Relaxed crystal structures

YV2Al4 (I4/mmm), relaxed in r2SCAN:
{"group": "I4/mmm", "cell": {"a": 6.72, "c": 5.181}, "sites": [["Y", "2a", 0, 0, 0], ["V", "4d", 0, 0.5, 0.25], ["Al", "8h", 0.3037, 0.3037, 0]]}

YFe2Si2 (I4/mmm), no spin, relaxed in r2SCAN:
{"group": "I4/mmm", "cell": {"a": 3.952, "c": 9.441}, "sites": [["Y", "2a", 0, 0, 0], ["Fe", "4d", 0, 0.5, 0.25], ["Si", "4e", 0, 0, 0.3625]]}

YSc4N5 (I4/mmm), relaxed in r2SCAN:
{"group": "I4/mmm", "cell": {"a": 3.254, "c": 22.876}, "sites": [["Y", "2a", 0, 0, 0], ["Sc", "4e", 0, 0, 0.2014], ["Sc", "4e", 0, 0, 0.3953], ["N", "2b", 0, 0, 0.5], ["N", "4e", 0, 0, 0.1052], ["N", "4e", 0, 0, 0.2989]]}

YSc2ZrN4 (I4/mmm), relaxed in r2SCAN:
{"group": "I4/mmm", "cell": {"a": 4.629, "c": 9.218}, "sites": [["Y", "2a", 0, 0, 0], ["Zr", "2b", 0, 0, 0.5], ["Sc", "4d", 0, 0.5, 0.25], ["N", "4c", 0, 0.5, 0], ["N", "4e", 0, 0, 0.2584]]}

YSc2NbN4 (I4/mmm), relaxed in r2SCAN:
{"group": "I4/mmm", "cell": {"a": 4.564, "c": 9.106}, "sites": [["Y", "2a", 0, 0, 0], ["Nb", "2b", 0, 0, 0.5], ["Sc", "4d", 0, 0.5, 0.25], ["N", "4c", 0, 0.5, 0], ["N", "4e", 0, 0, 0.2599]]}

YSc2TiN4 (I4/mmm), relaxed in r2SCAN:
{"group": "I4/mmm", "cell": {"a": 4.56, "c": 8.973}, "sites": [["Y", "2a", 0, 0, 0], ["Ti", "2b", 0, 0, 0.5], ["Sc", "4d", 0, 0.5, 0.25], ["N", "4c", 0, 0.5, 0], ["N", "4e", 0, 0, 0.2656]]}
